Relaxed structures: Al0.3125Ga0.6875As0.4375P0.5625/Al0.5Ga0.5As0.8125P0.1875 on GaAs(001)

Each layer is strained to the substrate's lattice, and an alloy is one quasirandom cell.

Bulk Al0.3125Ga0.6875As0.4375P0.5625, strained in its (001) plane (5 Al, 7 As, 11 Ga and 9 P atoms), relaxed in r2SCAN+rVV10:
32
Lattice="7.9917 0 0 0 7.9917 0 0 0 10.8579" pbc="T T T"
Al 0.049 0 0.63
Ga 0.008 3.998 0.663
Ga 3.989 4.047 0.708
Ga 3.949 7.943 0.676
P 1.983 4.012 2.012
P 6.01 4.012 2.012
P 1.982 7.976 2.015
As 6.009 7.977 2.014
Al 1.997 2.002 3.293
Al 1.949 5.989 3.346
Ga 5.994 2.044 3.359
Al 6.043 5.949 3.405
As 0.025 2.006 4.739
As 3.969 2.003 4.739
P 0.023 5.986 4.737
As 3.974 5.987 4.734
Ga 0.052 4.045 6.112
Ga 0.044 7.942 6.102
Al 3.947 7.987 6.146
Ga 3.942 3.998 6.153
P 1.984 4.009 7.491
As 6.007 4.01 7.486
P 1.982 7.977 7.493
As 6.007 7.977 7.486
Ga 1.946 2.006 8.791
Ga 1.994 5.984 8.838
Ga 6.049 1.998 8.869
Ga 5.998 5.993 8.913
P 0.023 2.007 10.194
As 3.977 2.006 10.187
P 0.019 5.986 10.194
P 3.977 5.988 10.189

A superlattice of the two layers (21 Al, 30 As, 27 Ga and 18 P atoms), relaxed in r2SCAN:
96
Lattice="7.9917 0 0 0 7.9917 0 0 0 33.0566" pbc="T T T"
Ga 7.977 4.033 0.647
Al 0.036 7.951 0.63
Ga 4.01 4.007 0.693
Ga 3.96 7.984 0.676
P 1.982 4.012 1.979
P 6.009 4.012 2.02
P 1.981 7.975 2
As 6.009 7.978 2.026
Al 1.987 2.005 3.277
Al 1.96 5.986 3.33
Ga 6.003 2.046 3.362
Al 6.034 5.95 3.407
As 0.03 2.007 4.737
As 3.965 2.004 4.723
P 0.028 5.984 4.721
As 3.971 5.987 4.734
Ga 0.055 4.049 6.104
Ga 3.938 3.995 6.145
Ga 0.049 7.939 6.093
Al 3.946 7.99 6.137
P 1.983 4.01 7.485
As 6.005 4.009 7.48
P 1.983 7.978 7.484
As 6.007 7.978 7.478
Ga 1.946 2.007 8.784
Ga 1.993 5.985 8.831
Ga 6.051 1.999 8.866
Ga 5.997 5.992 8.907
P 0.028 2.007 10.189
As 3.973 2.005 10.183
P 0.023 5.985 10.19
P 3.973 5.986 10.184
Al 0.053 -0.001 11.483
Ga 0.017 3.998 11.522
Ga 3.942 7.94 11.528
Ga 3.981 4.046 11.561
P 6.007 4.013 12.848
As 6.008 7.978 12.85
P 1.987 4.011 12.893
P 1.981 7.977 12.877
Al 1.998 1.993 14.173
Ga 5.991 2.047 14.185
Al 6.045 5.949 14.231
Al 1.945 6 14.222
As 3.997 2 15.6
As 7.99 1.995 15.585
As 3.999 5.994 15.577
P 7.988 5.997 15.597
Ga 0.005 4.037 16.946
Ga 3.991 4.011 16.996
Ga 4.047 7.978 17.014
Al 7.945 7.951 16.971
As 1.982 4.01 18.39
As 6.01 4.005 18.375
As 1.984 7.98 18.364
P 6.011 7.978 18.37
Al 6.002 1.952 19.726
Al 1.991 1.991 19.761
Al 1.953 6.002 19.801
Ga 6.034 6.034 19.761
As 4.004 1.988 21.157
As 7.983 1.99 21.159
As 4.002 6.005 21.151
P 7.982 6.005 21.153
Al 7.985 4.043 22.513
Al 7.99 7.947 22.53
Ga 4.004 4.008 22.565
Al 3.998 7.982 22.581
As 1.98 4.009 23.96
As 6.012 4.009 23.96
As 1.981 7.978 23.962
As 6.009 7.977 23.963
Al 1.988 1.992 25.36
Ga 6.002 1.999 25.356
Ga 1.954 5.998 25.406
Ga 6.038 5.992 25.395
As 4.002 1.989 26.77
As 7.986 1.989 26.773
As 4.005 6.001 26.766
P 7.983 6.003 26.769
Ga 7.985 4.044 28.114
Ga 4.004 4.006 28.162
Al 7.949 7.947 28.156
Ga 4.044 7.979 28.201
As 1.984 4.012 29.54
As 6.009 4.008 29.557
As 1.983 7.977 29.553
P 6.013 7.976 29.553
Al 1.993 2.006 30.929
Al 6.001 1.951 30.905
Ga 6.04 6.036 30.948
Al 1.949 5.987 30.973
As 4.001 2.001 32.325
As 7.988 1.995 32.324
As 3.999 5.993 32.322
P 7.987 5.995 32.33
